Relaxed point defects in In7Ir8K15O30 (Cm)

Each is one defect in a periodic cell, named by the atoms that it adds and removes. Nearby atoms may have rearranged, and its site needn't be the most stable one. Unless it was free, the lattice is the bulk crystal's, which may come from another functional.

One Ir vacancy (In7Ir7K15O30, charge -3), loosely relaxed in r2SCAN:
59
Lattice="7.5312 0 -5.9923 0.9337 8.1706 5.9832 0.9337 -8.1706 5.9832" pbc="T T T"
K 5.607 -0.08 -3.268
O 6.796 4.693 -1.174
O 6.683 -1.651 -1.125
O 6.647 1.6 -1.123
O 6.636 -4.932 -1.026
O 3.684 0.004 -1.035
In 5.663 0 -0.05
Ir 8.459 -4.909 0.041
In 5.648 -3.261 -0.02
Ir 2.824 -1.621 0.013
Ir 8.462 -1.638 0.042
Ir 2.819 1.638 0.016
Ir 8.44 1.624 0.025
In 5.644 3.355 -0.022
O 7.482 -6.492 1.033
O 7.563 -3.257 1.038
O 1.932 0.019 0.993
O 7.552 -0.018 1.038
O 4.686 1.636 1.031
O 7.598 3.275 1.026
O 4.693 -4.942 1.091
O 4.676 -1.63 1.063
O 4.576 4.741 1.235
O 7.787 6.472 1.154
K 3.745 0.044 2.818
K 6.599 4.953 2.778
K 6.612 -4.913 2.865
K 3.727 -3.322 2.853
K 0.894 1.601 2.92
K 6.594 1.698 2.879
K 3.644 3.154 2.918
K 3.8 6.574 2.891
K 3.707 -6.525 2.978
K 1.134 -1.627 3.008
K 6.578 -1.608 3.59
O 4.281 -1.651 4.642
O 7.623 0.34 4.763
O 4.78 1.679 4.847
O 4.657 -4.964 4.861
O 1.792 3.201 4.948
O 4.655 4.978 4.884
O 1.947 6.441 4.934
O 1.923 -6.46 5.001
O 1.773 -3.295 5.029
O 1.779 0.023 5.019
In 3.811 -0.034 5.949
In 3.796 -3.236 5.977
In 9.323 -0.062 5.95
Ir 6.587 1.659 5.977
In 3.74 3.258 5.974
Ir 0.967 4.876 5.997
O 2.778 -4.965 6.998
O 2.827 4.964 7.013
O 2.754 -1.633 7.105
O 5.567 0.184 7.073
O 2.73 1.655 7.068
K 1.9 -3.306 8.897
K 1.839 0.003 8.857
K 1.833 3.307 8.96

One Ir vacancy (In7Ir7K15O30, charge -2, atomic moments summing to 0.9 μB), loosely relaxed in r2SCAN:
59
Lattice="7.5312 0 -5.9923 0.9337 8.1706 5.9832 0.9337 -8.1706 5.9832" pbc="T T T"
K 5.63 -0.095 -3.244
O 6.684 -1.65 -1.122
O 6.65 1.617 -1.111
O 6.837 4.713 -1.149
O 6.623 -4.951 -1.006
O 3.681 -0.004 -1.029
Ir 8.456 -4.909 0.047
In 5.649 -3.249 -0.015
Ir 2.814 -1.624 0.009
Ir 8.462 -1.631 0.046
In 5.66 0.003 -0.046
Ir 2.818 1.637 0.015
Ir 8.442 1.63 0.031
In 5.632 3.348 -0.014
O 7.476 -6.505 1.038
O 7.561 -3.255 1.038
O 1.927 0.015 0.992
O 7.553 -0.009 1.035
O 4.677 1.633 1.033
O 7.595 3.289 1.028
O 4.711 -4.966 1.078
O 4.658 -1.633 1.058
O 7.802 6.431 1.118
O 4.585 4.751 1.225
K 3.717 -3.332 2.848
K 3.737 0.043 2.818
K 6.586 4.942 2.802
K 6.621 -4.909 2.873
K 0.903 1.61 2.926
K 6.59 1.691 2.86
K 3.643 3.162 2.913
K 3.805 6.58 2.886
K 3.707 -6.534 2.988
K 1.137 -1.628 3.02
K 6.575 -1.615 3.553
O 4.292 -1.652 4.64
O 7.588 0.341 4.802
O 4.794 1.672 4.846
O 4.661 -4.967 4.859
O 4.652 4.973 4.894
O 1.929 6.441 4.926
O 1.915 -6.46 5
O 1.766 -3.296 5.037
O 1.773 0.032 5.022
O 1.783 3.229 4.971
In 3.806 -0.039 5.941
In 9.346 -0.047 5.947
In 3.796 -3.235 5.972
Ir 6.589 1.648 5.976
In 3.753 3.249 5.97
Ir 0.951 4.887 5.992
O 2.777 -4.965 6.991
O 2.798 4.957 6.99
O 2.761 -1.622 7.101
O 5.604 0.217 7.051
O 2.742 1.655 7.062
K 1.908 -3.3 8.863
K 1.83 0.008 8.854
K 1.832 3.299 8.969

One In vacancy (In6Ir8K15O30, charge -3), loosely relaxed in r2SCAN:
59
Lattice="7.5312 0 -5.9923 0.9337 8.1706 5.9832 0.9337 -8.1706 5.9832" pbc="T T T"
K 5.742 -0.001 -3.146
O 6.61 -1.652 -1.169
O 6.61 1.648 -1.169
O 3.671 -0.002 -1.101
O 6.649 -4.955 -1.041
O 6.649 4.951 -1.041
In 5.622 -3.272 -0.069
In 5.597 -0.002 -0.057
In 5.622 3.268 -0.07
Ir 2.814 -1.622 -0.048
Ir 8.397 -1.645 -0.011
Ir 2.814 1.619 -0.048
Ir 8.398 1.642 -0.012
O 7.562 -6.527 1.017
O 7.557 -3.318 1.02
O 4.639 -1.637 1.011
O 1.954 -0.002 0.963
O 7.503 -0.001 0.981
O 4.639 1.634 1.011
O 7.558 3.315 1.019
O 7.561 6.524 1.017
O 4.757 -4.93 1.079
O 4.757 4.925 1.079
K 3.741 -6.605 2.815
K 6.617 -4.923 2.842
K 3.723 -3.191 2.848
K 3.724 3.188 2.848
K 6.616 4.92 2.842
K 3.741 6.602 2.814
K 1.097 -1.58 2.883
K 6.594 -1.59 2.872
K 1.097 1.576 2.883
K 6.594 1.587 2.872
O 4.993 -2.04 4.731
O 4.993 2.036 4.731
O 4.633 -5.009 4.826
O 1.391 -0.002 4.845
O 4.633 5.005 4.827
O 1.907 -6.458 4.896
O 1.741 -3.26 4.946
O 7.456 -0.002 4.922
O 1.74 3.257 4.946
O 1.908 6.455 4.896
K 3.777 -0.002 5.521
In 3.746 -3.247 5.947
In 3.746 3.242 5.947
Ir 0.94 -4.91 5.988
Ir 6.612 -1.653 5.979
Ir 6.612 1.649 5.98
Ir 0.94 4.907 5.988
O 2.81 -4.974 6.946
O 2.811 4.97 6.945
O 5.841 -0.002 7.034
O 2.655 -1.801 7.103
O 2.655 1.797 7.103
K 1.874 -0.002 8.711
K 1.825 -3.376 8.922
K 1.825 3.373 8.922
In 1.896 -0.002 11.89

One In vacancy (In6Ir8K15O30, charge -2, atomic moments summing to 1 μB), loosely relaxed in r2SCAN:
59
Lattice="7.5312 0 -5.9923 0.9337 8.1706 5.9832 0.9337 -8.1706 5.9832" pbc="T T T"
K 5.735 -0.001 -3.131
O 6.618 -1.647 -1.158
O 6.618 1.644 -1.158
O 3.667 -0.002 -1.102
O 6.639 -4.959 -1.029
O 6.639 4.956 -1.029
In 5.61 -3.271 -0.071
In 5.61 3.267 -0.071
Ir 2.812 -1.622 -0.048
Ir 8.403 -1.638 -0.018
In 5.582 -0.002 -0.046
Ir 2.812 1.619 -0.048
Ir 8.404 1.634 -0.018
O 7.557 -6.523 1.013
O 7.569 -3.288 0.996
O 4.635 -1.641 1.009
O 1.957 -0.002 0.962
O 7.508 -0.002 0.984
O 4.635 1.638 1.009
O 7.569 3.285 0.996
O 7.557 6.519 1.012
O 4.762 -4.942 1.078
O 4.762 4.938 1.078
K 3.732 -6.602 2.822
K 6.628 -4.908 2.841
K 6.629 4.906 2.84
K 3.732 6.599 2.822
K 3.73 -3.189 2.851
K 1.098 -1.579 2.868
K 6.587 -1.587 2.868
K 1.099 1.575 2.868
K 6.587 1.584 2.868
K 3.731 3.186 2.85
O 4.63 -5.006 4.824
O 5.009 -2.026 4.752
O 5.008 2.022 4.752
O 4.63 5.003 4.824
O 1.903 -6.453 4.903
O 1.742 -3.25 4.942
O 1.391 -0.002 4.894
O 7.462 -0.002 4.915
O 1.743 3.246 4.942
O 1.903 6.45 4.903
K 3.774 -0.002 5.523
In 3.748 -3.255 5.945
In 3.748 3.252 5.946
Ir 0.939 -4.903 5.987
Ir 6.617 -1.645 5.976
Ir 6.617 1.641 5.976
Ir 0.939 4.899 5.987
O 2.808 -4.97 6.943
O 2.808 4.967 6.943
O 5.868 -0.002 6.986
O 2.629 -1.795 7.084
O 2.629 1.791 7.084
K 1.869 -0.001 8.738
K 1.826 -3.374 8.927
K 1.827 3.37 8.926
In 1.901 -0.002 11.892

One interstitial O atom (In7Ir8K15O31, charge -2), loosely relaxed in r2SCAN:
61
Lattice="7.5312 0 -5.9923 0.9337 8.1706 5.9832 0.9337 -8.1706 5.9832" pbc="T T T"
K 5.632 -0.056 -3.113
O 6.61 -1.634 -1.072
O 6.631 1.696 -1.084
O 6.6 -5.022 -0.962
O 3.681 0.035 -1.035
O 6.705 5.024 -0.938
In 5.615 -3.288 -0.029
Ir 2.839 -1.622 -0.001
In 0.047 -0.01 0.015
In 5.634 0.04 -0.036
Ir 2.811 1.684 0.002
In 5.626 3.36 -0.014
Ir 8.398 -4.937 0.122
Ir 8.355 -1.636 0.116
Ir 8.389 1.673 0.113
O 4.71 -5.022 1.04
O 4.68 -1.624 1.036
O 1.975 0.03 0.999
O 4.669 1.721 1.021
O 7.458 -6.599 1.093
O 7.48 -3.307 1.114
O 7.477 0.041 1.115
O 7.565 3.364 1.09
O 4.754 4.964 1.143
O 7.719 6.5 1.135
K 3.814 -3.362 2.744
K 3.83 0.109 2.755
K 3.694 3.329 2.836
K 3.723 -6.602 2.917
K 6.579 -4.968 2.878
K 6.66 4.952 2.891
K 3.733 6.572 2.901
K 0.997 -1.615 3.019
K 6.602 -1.631 3.007
K 0.976 1.59 2.967
K 6.622 1.69 2.966
O 3.079 -1.636 4.203
O 4.63 -4.936 4.851
O 4.765 1.616 4.857
O 4.64 4.957 4.867
O 1.948 6.461 4.948
O 1.885 -6.438 4.994
O 7.498 -0.026 5.011
O 1.75 3.23 4.99
O 1.54 -3.348 5.119
O 5.173 -1.682 5.078
O 1.567 0.085 5.129
In 3.654 -3.128 5.743
In 3.681 -0.166 5.748
Ir 6.561 1.567 6.019
In 3.727 3.195 5.953
Ir 0.997 4.91 6.047
Ir 6.724 -1.625 6.174
O 2.791 -4.903 6.977
O 5.649 -0.016 7.02
O 2.859 4.946 6.978
O 2.693 -1.652 7.123
O 2.728 1.62 7.078
K 1.833 -3.319 8.939
K 1.822 0.01 8.871
K 1.89 3.352 8.974

One interstitial O atom (In7Ir8K15O31, charge -1, atomic moments summing to 0.9 μB), loosely relaxed in r2SCAN:
61
Lattice="7.5312 0 -5.9923 0.9337 8.1706 5.9832 0.9337 -8.1706 5.9832" pbc="T T T"
K 5.641 -0.049 -3.096
O 6.613 -1.634 -1.066
O 6.64 1.693 -1.078
O 6.595 -5.025 -0.955
O 3.674 0.034 -1.029
O 6.7 5.019 -0.947
In 5.609 -3.287 -0.021
Ir 2.831 -1.621 0.003
In 0.049 -0.004 0.012
In 5.626 0.036 -0.031
Ir 2.806 1.685 0
In 5.625 3.348 -0.022
Ir 8.398 -4.933 0.114
Ir 8.355 -1.634 0.106
Ir 8.391 1.668 0.103
O 4.712 -5.025 1.042
O 4.668 -1.624 1.037
O 1.977 0.034 0.994
O 4.659 1.725 1.015
O 7.464 -6.594 1.085
O 7.493 -3.298 1.102
O 7.483 0.041 1.106
O 7.588 3.343 1.074
O 4.811 4.98 1.145
O 7.686 6.49 1.128
K 3.798 -3.361 2.744
K 3.826 0.123 2.753
K 3.7 3.343 2.837
K 3.724 -6.607 2.914
K 6.582 -4.962 2.873
K 6.687 4.924 2.923
K 3.734 6.571 2.912
K 1.006 -1.611 3.007
K 6.598 -1.635 2.985
K 0.977 1.603 2.952
K 6.617 1.683 2.969
O 3.097 -1.616 4.229
O 4.619 -4.93 4.863
O 4.764 1.605 4.871
O 4.634 4.962 4.875
O 1.886 -6.432 4.993
O 7.481 -0.038 5.017
O 1.747 3.233 4.993
O 1.933 6.46 4.958
O 1.535 -3.341 5.109
O 5.184 -1.697 5.085
O 1.544 0.087 5.124
In 3.64 -3.136 5.751
In 3.683 -0.156 5.764
Ir 6.563 1.568 6.024
In 3.731 3.201 5.951
Ir 0.991 4.906 6.05
Ir 6.728 -1.626 6.153
O 2.79 -4.904 6.974
O 5.667 -0.027 7.017
O 2.844 4.945 6.975
O 2.696 -1.648 7.114
O 2.714 1.622 7.068
K 1.84 -3.315 8.938
K 1.825 0.006 8.876
K 1.898 3.342 8.981

One interstitial K atom (In7Ir8K16O30, charge +1), loosely relaxed in r2SCAN:
61
Lattice="7.5312 0 -5.9923 0.9337 8.1706 5.9832 0.9337 -8.1706 5.9832" pbc="T T T"
K 5.989 -0.161 -3.167
O 6.683 -1.705 -1.164
O 6.63 1.617 -1.179
O 6.565 -5.03 -0.95
O 6.621 4.973 -1.037
O 3.654 -0.065 -0.947
In 5.666 -0.007 -0.057
In 5.608 3.263 -0.072
Ir 8.441 -4.936 0.023
In 5.627 -3.284 -0.018
Ir 8.459 -1.644 -0.01
Ir 2.798 1.607 0.032
Ir 8.438 1.624 -0.011
Ir 8.455 4.859 0.004
In 8.451 8.101 0.009
Ir 2.81 -1.652 0.081
O 7.507 3.241 0.945
O 7.485 -6.51 1.05
O 7.589 -3.26 0.972
O 4.709 -1.603 1.044
O 7.571 -0.016 0.977
O 4.663 1.646 1.038
O 4.657 4.937 1.026
O 7.507 6.403 1.022
O 4.706 -4.96 1.135
O 1.954 0.006 1.065
K 6.769 -4.776 2.831
K 3.94 -3.003 2.876
K 6.706 -1.584 2.934
K 1.143 -1.517 2.945
K 3.809 0.08 2.894
K 6.627 1.628 2.934
K 0.987 1.67 2.925
K 3.688 3.251 2.879
K 6.215 5.089 2.88
K 4.722 -6.768 3.037
K 8.673 4.003 2.992
K 3.637 6.622 2.992
K 2.567 -5.274 3.216
O 4.61 -4.965 4.863
O 4.778 -1.613 4.894
O 4.771 1.65 4.909
O 4.612 4.976 4.927
O 1.788 -3.294 4.955
O 1.808 0.006 4.978
O 7.427 -0.012 4.994
O 1.782 3.24 4.957
O 1.925 6.431 5.022
O 1.857 -6.567 5.087
In 3.721 -3.248 5.971
Ir 6.569 -1.653 5.996
In 3.744 0.017 6.005
Ir 6.562 1.597 6.036
In 3.73 3.255 5.989
O 2.771 -4.959 6.98
O 5.689 -0.066 7.012
O 2.728 -1.63 7.077
O 2.705 1.654 7.083
O 2.775 4.909 7.058
K 1.884 -3.272 8.934
K 1.822 0.066 8.885

One interstitial Ir atom (In7Ir9K15O30, charge +3), loosely relaxed in r2SCAN:
61
Lattice="7.5312 0 -5.9923 0.9337 8.1706 5.9832 0.9337 -8.1706 5.9832" pbc="T T T"
K 5.688 0.153 -3.253
O 6.893 -1.713 -1.236
O 6.778 1.928 -1.225
O 6.632 5.082 -1.053
O 6.675 -5.083 -1.032
O 3.422 -0.074 -1.029
Ir 5.072 -1.325 -0.79
In 5.627 3.481 -0.069
Ir 2.678 -1.725 0.008
Ir 2.818 1.6 0.041
Ir 8.431 4.907 0.005
In 5.63 -3.651 0.075
In 6.017 0.65 0.21
O 7.593 -3.259 0.928
O 7.524 -6.475 0.993
O 1.918 -0.054 1.018
O 7.577 3.262 0.992
O 7.479 6.502 1.005
O 4.418 -1.774 1.07
O 7.76 -0.048 1.079
O 4.624 1.81 1.15
O 4.707 5.017 1.077
O 4.657 -5.089 1.17
K 6.643 4.838 2.814
K 6.636 -4.866 2.867
K 1.024 -1.648 2.854
K 6.576 -1.625 2.896
K 3.763 0.019 2.889
K 1.019 1.614 2.898
K 3.674 3.329 2.933
K 3.688 6.529 2.878
K 3.724 -6.626 2.984
K 3.676 -3.374 2.958
K 6.65 1.657 3.037
O 4.643 -5.022 4.915
O 4.77 -1.662 4.882
O 4.771 1.606 4.911
O 4.497 4.855 4.916
O 1.943 -6.483 5.012
O 1.786 -3.276 4.953
O 1.811 -0.003 4.974
O 7.428 -0.002 4.956
O 1.757 3.285 4.976
O 1.865 6.445 4.966
Ir 0.947 -1.644 5.933
Ir 0.958 -4.921 5.991
In 3.74 -3.271 5.971
Ir 6.565 -1.595 5.99
In 3.75 -0.043 5.972
In 9.374 0.003 5.967
Ir 6.574 1.562 6.015
Ir 0.99 1.677 5.99
In 3.692 3.157 6
O 2.807 -4.983 6.962
O 5.654 -0.014 7.006
O 2.75 4.908 6.995
O 2.675 -1.68 7.054
O 2.744 1.572 7.104
K 1.817 -3.342 8.922
K 1.852 3.26 8.924
K 1.892 -0.039 8.956

One interstitial Ir atom (In7Ir9K15O30, charge +1), loosely relaxed in r2SCAN:
61
Lattice="7.5312 0 -5.9923 0.9337 8.1706 5.9832 0.9337 -8.1706 5.9832" pbc="T T T"
K 5.44 0.002 -3.417
O 6.942 -1.976 -1.253
O 6.942 1.978 -1.253
O 3.212 0.001 -1.204
Ir 7.076 0.002 -1.1
O 6.634 -4.973 -1.012
O 6.634 4.976 -1.012
Ir 8.462 -4.877 0.02
In 5.652 -3.268 -0.032
Ir 2.694 -1.672 -0.011
In 4.954 0.001 -0.015
Ir 2.694 1.675 -0.012
In 5.652 3.27 -0.032
Ir 8.462 4.879 0.02
O 7.481 -6.458 0.984
O 4.767 -4.94 1.035
O 7.637 -3.217 1.011
O 1.855 0.001 0.991
O 7.637 3.22 1.011
O 4.767 4.942 1.035
O 7.481 6.461 0.984
O 4.583 -1.722 1.114
O 4.583 1.724 1.113
O 8.034 0.001 1.24
K 6.645 -4.854 2.835
K 1.046 -1.686 2.796
K 1.047 1.689 2.796
K 6.645 4.856 2.834
K 3.795 -6.493 2.881
K 3.724 -3.326 2.902
K 6.67 -1.564 2.869
K 3.714 0.001 2.91
K 6.669 1.566 2.869
K 3.724 3.328 2.902
K 3.795 6.494 2.881
O 4.78 -1.671 4.822
O 4.78 1.673 4.822
O 4.647 -5.003 4.872
O 1.946 0.001 4.944
O 7.429 0.001 4.922
O 4.647 5.005 4.872
O 1.851 -6.427 4.973
O 1.83 -3.282 4.977
O 1.831 3.284 4.978
O 1.852 6.429 4.973
In 3.806 -3.263 5.942
Ir 6.583 -1.638 5.941
In 3.804 0.001 5.935
Ir 6.583 1.64 5.94
In 3.807 3.265 5.942
Ir 1.05 -1.67 6.021
In 9.337 0.001 5.969
Ir 1.05 1.673 6.022
O 5.637 0.001 6.87
O 2.81 -4.879 6.991
O 2.81 4.882 6.991
O 2.804 -1.652 7.077
O 2.804 1.654 7.077
K 1.848 -3.292 8.959
K 2.144 0.001 9.02
K 1.849 3.294 8.96

One interstitial In atom (In8Ir8K15O30, charge +3), loosely relaxed in r2SCAN:
61
Lattice="7.5312 0 -5.9923 0.9337 8.1706 5.9832 0.9337 -8.1706 5.9832" pbc="T T T"
K 5.587 0.053 -3.151
O 6.838 -1.33 -1.268
O 6.629 1.695 -1.123
O 6.677 -5.071 -1.008
O 3.661 0.077 -0.969
O 6.619 5.024 -0.976
In 6.294 -3.091 -0.497
Ir 2.767 -1.495 -0.078
In 5.648 0.1 -0.026
Ir 8.365 1.616 0.007
In 5.608 3.296 -0.031
Ir 8.432 4.915 -0.006
Ir 2.801 1.654 0.086
In 4.083 -3.543 0.673
O 7.477 -6.499 1.007
O 1.908 0.006 1.028
O 7.579 -0.002 1.01
O 7.551 3.269 0.979
O 7.517 6.518 0.987
O 7.673 -3.248 1.058
O 4.643 -1.546 1.068
O 4.653 1.665 1.106
O 4.73 4.985 1.087
O 4.785 -5.311 1.304
K 6.612 4.926 2.676
K 1.025 -1.64 2.842
K 6.708 -4.864 2.901
K 6.579 -1.635 2.937
K 3.719 0.051 2.911
K 0.905 1.571 2.917
K 6.612 1.636 2.913
K 3.768 3.343 2.888
K 3.747 6.659 2.888
K 3.632 -6.66 3.068
K 3.639 -3.267 3.327
O 4.797 5.237 4.681
O 4.766 -1.678 4.938
O 4.78 1.606 4.919
O 1.583 3.282 4.884
O 1.905 -6.449 5.039
O 4.617 -4.979 4.965
O 1.799 -3.261 5.041
O 1.803 0.03 4.989
O 7.405 0.007 4.96
O 1.892 6.487 4.952
In 3.336 2.826 5.845
Ir 1 -1.573 6.017
Ir 6.577 -1.612 6.007
In 3.745 -0.119 6.01
In 9.374 0.016 5.969
Ir 6.575 1.588 6
Ir 0.957 -4.924 6.06
In 3.75 -3.294 6.127
O 2.825 4.888 6.928
O 5.673 0.016 6.967
O 2.759 -4.965 7.071
O 2.734 -1.672 7.139
O 2.62 1.454 7.184
K 1.843 3.257 8.931
K 1.848 -3.277 8.962
K 1.745 -0.095 8.962

One interstitial In atom (In8Ir8K15O30, charge +1), loosely relaxed in r2SCAN:
61
Lattice="7.5312 0 -5.9923 0.9337 8.1706 5.9832 0.9337 -8.1706 5.9832" pbc="T T T"
K 5.616 -0.028 -3.207
O 6.69 -1.681 -1.122
O 6.69 1.607 -1.139
O 3.678 -0.027 -1.042
O 6.654 4.915 -0.952
O 6.558 -4.932 -0.891
In 5.638 -0.031 -0.119
Ir 8.463 -4.925 0.039
In 5.628 -3.259 0.016
Ir 2.836 -1.662 0.002
Ir 2.803 1.596 -0.009
Ir 8.459 1.577 0.008
In 5.674 3.205 -0.029
O 7.502 -6.557 0.966
O 7.603 -3.282 1.021
O 1.903 -0.031 0.955
O 7.55 -0.045 0.988
O 4.598 1.587 0.992
O 7.51 6.449 1.016
O 4.7 -4.991 1.116
O 4.701 -1.616 1.069
O 7.589 3.15 1.093
O 4.739 4.862 1.075
K 6.625 -4.977 2.84
K 1.189 -4.452 2.84
K 3.581 -0.105 2.804
K 6.065 1.298 2.828
K 3.859 -3.262 2.869
K 0.901 -1.547 2.877
K 0.937 1.597 2.878
K 3.681 3.267 2.884
K 6.627 4.817 2.878
K 3.706 -6.657 2.957
K 6.672 -1.738 2.985
K 3.842 6.495 2.963
K 8.45 1.651 3.617
O 4.681 -5.045 4.84
O 4.81 -1.71 4.842
O 1.806 -0.047 4.942
O 4.726 1.639 4.908
O 4.678 4.938 4.896
O 1.938 -6.452 5.009
O 1.796 -3.286 4.992
O 7.349 -0.058 5.02
O 1.811 3.199 5.038
O 1.959 6.31 5.003
In 3.82 -3.383 5.909
In 3.809 -0.053 5.851
Ir 0.935 -1.695 5.96
Ir 6.583 -1.693 6.025
Ir 6.552 1.599 6.032
In 3.769 3.236 5.985
Ir 0.959 4.835 6.064
O 2.846 -1.765 6.918
O 2.795 -4.987 6.98
O 5.65 -0.053 6.971
O 2.864 4.966 6.971
O 2.709 1.505 7.124
In 1.953 -0.446 8.29
K 1.859 -3.452 8.995
In 1.89 -0.12 11.815

O in place of one K atom (In7Ir8K14O31, charge -1), loosely relaxed in r2SCAN:
60
Lattice="7.5312 0 -5.9923 0.9337 8.1706 5.9832 0.9337 -8.1706 5.9832" pbc="T T T"
K 5.838 -0.126 -3.139
O 6.512 -1.636 -1.083
O 3.697 0.022 -1.054
O 6.686 1.644 -1.068
O 6.577 4.986 -1.071
O 6.643 -4.99 -0.97
Ir 2.801 -1.633 -0.053
Ir 8.452 4.907 -0.059
In 5.6 -3.269 -0.03
In 5.618 0.005 -0.021
Ir 2.82 1.615 0.017
In 5.655 3.274 -0.019
Ir 8.476 1.663 0.071
O 7.639 -3.132 0.866
O 7.643 -0.148 0.873
O 1.939 -0.019 0.926
O 7.494 6.486 0.891
O 7.478 -6.541 1.043
O 7.558 3.32 1.016
O 4.733 -4.929 1.085
O 4.608 -1.639 1.07
O 4.667 1.615 1.095
O 4.749 4.96 1.094
K 6.843 5.031 2.846
K 6.615 -4.894 2.853
K 3.371 -3.037 2.914
K 6.528 -1.635 2.928
K 3.506 -0.093 2.899
K 0.926 1.388 2.937
K 6.628 1.654 2.933
K 3.743 3.247 2.903
K 3.792 6.58 2.921
K 3.792 -6.513 2.967
O 1.136 -1.63 3.681
O 4.66 4.952 4.83
O 4.688 -4.973 4.901
O 4.736 -1.641 4.907
O 7.413 0.01 4.936
O 4.78 1.659 4.883
O 1.908 6.457 4.86
O 1.908 -6.462 5
O 1.773 3.23 4.98
O 1.856 -3.468 5.062
O 1.869 0.2 5.06
Ir 0.94 -1.642 5.627
In 3.788 -3.301 5.986
Ir 6.573 -1.622 5.973
In 3.785 0.029 5.988
Ir 6.582 1.626 6.013
In 3.752 3.277 5.971
In 0.946 8.143 5.963
Ir 0.95 -4.937 6.071
O 2.626 -1.643 6.917
O 2.753 4.975 6.876
O 5.696 -0.004 7.013
O 2.804 -5.003 7.059
O 2.773 1.686 7.138
K 1.842 -3.344 8.888
K 1.821 0.005 8.855
K 1.837 3.51 8.929

O in place of one K atom (In7Ir8K14O31, charge -3), loosely relaxed in r2SCAN:
60
Lattice="7.5312 0 -5.9923 0.9337 8.1706 5.9832 0.9337 -8.1706 5.9832" pbc="T T T"
O 5.56 -0.003 -2.721
O 6.618 -4.946 -1.07
O 6.618 4.94 -1.07
O 6.818 -1.823 -0.966
O 6.82 1.818 -0.967
O 3.482 -0.004 -0.863
In 5.665 -0.002 -0.654
Ir 8.458 -4.896 -0.001
In 5.647 -3.284 0.023
In 5.648 3.277 0.023
Ir 8.458 4.889 -0.001
Ir 2.765 -1.637 0.092
Ir 2.765 1.63 0.092
O 7.472 -6.473 0.872
O 7.471 6.466 0.872
O 4.646 -1.649 1.032
O 7.54 -0.004 0.985
O 4.647 1.641 1.032
O 4.754 -4.99 1.053
O 7.616 -3.313 1.084
O 1.851 -0.004 1.089
O 7.616 3.306 1.085
O 4.754 4.981 1.053
K 6.594 -1.643 2.825
K 3.759 -0.004 2.786
K 6.594 1.634 2.825
K 6.616 -5.27 2.892
K 3.701 -3.312 2.889
K 0.725 -1.505 2.946
K 0.728 1.503 2.945
K 3.701 3.306 2.89
K 6.617 5.259 2.892
K 4.111 -6.749 2.958
K 4.116 6.743 2.957
O 4.728 -1.679 4.793
O 7.417 -0.004 4.824
O 4.728 1.671 4.793
O 4.619 -4.993 4.934
O 4.618 4.986 4.934
O 1.899 -6.469 4.973
O 1.829 -3.239 5.012
O 1.795 -0.004 5.038
O 1.829 3.232 5.013
O 1.898 6.462 4.973
Ir 6.573 -1.629 5.888
In 3.761 -0.004 5.93
Ir 6.575 1.621 5.887
In 3.764 -3.258 5.998
In 9.342 -0.004 5.97
In 3.764 3.252 5.998
Ir 0.97 -1.656 6.108
Ir 0.97 1.648 6.109
O 5.688 -0.003 6.801
O 2.745 -4.915 7.053
O 2.876 -1.62 7.144
O 2.876 1.614 7.143
O 2.744 4.908 7.053
K 1.884 -0.003 8.879
K 1.884 -3.288 8.964
K 1.884 3.282 8.963

O in place of one K atom (In7Ir8K14O31, charge -2, atomic moments summing to 0.9 μB), loosely relaxed in r2SCAN:
60
Lattice="7.5312 0 -5.9923 0.9337 8.1706 5.9832 0.9337 -8.1706 5.9832" pbc="T T T"
K 5.548 -0.084 -3.173
O 6.653 -1.722 -1.166
O 6.687 1.712 -1.158
O 3.718 -0.014 -1.097
O 6.63 -5.047 -0.974
O 6.588 5.009 -1
Ir 2.814 -1.659 -0.068
In 5.709 -0.019 -0.108
In 5.61 -3.317 -0.044
Ir 2.817 1.581 -0.025
In 5.624 3.274 -0.039
Ir 8.423 4.961 0.049
In 8.446 8.121 -0.031
Ir 8.433 -5.002 0.099
O 7.667 -0.036 0.842
O 1.954 -0.06 0.897
O 4.658 -1.649 0.993
O 4.682 1.591 1.004
O 7.446 6.55 1.026
O 7.455 -6.601 1.064
O 4.688 -4.963 1.065
O 7.494 -3.312 1.077
O 7.477 3.298 1.082
O 4.694 4.921 1.089
K 3.677 -0.026 2.777
K 3.713 -6.536 2.911
K 6.551 -4.948 2.856
K 3.393 -3.003 2.923
K 6.577 -1.649 2.914
K 0.771 1.067 2.873
K 6.645 1.609 2.909
K 3.635 3.108 2.912
K 6.66 4.974 2.853
K 3.706 6.53 2.89
O 2.033 -1.08 4.464
O 2.35 1.162 4.672
O 4.659 4.923 4.811
O 4.646 -4.991 4.862
O 4.801 -1.725 4.866
O 7.395 -0.027 4.944
O 4.889 1.664 4.861
O 1.884 6.441 4.911
O 1.883 -6.494 4.976
O 1.72 3.453 5.022
O 1.754 -3.489 5.076
In 3.647 -0.044 5.798
Ir 0.934 -1.788 5.876
Ir 0.985 1.786 5.943
In 3.728 3.214 5.926
In 3.743 -3.324 5.965
Ir 6.531 -1.631 6.005
Ir 6.557 1.589 6.015
O 5.557 -0.017 6.947
O 2.769 4.982 6.929
O 2.776 -5.065 7.036
O 2.723 -1.69 7.018
O 2.721 1.706 7.144
K 1.817 -0.02 8.815
K 1.809 -3.416 8.917
K 1.799 3.48 8.933
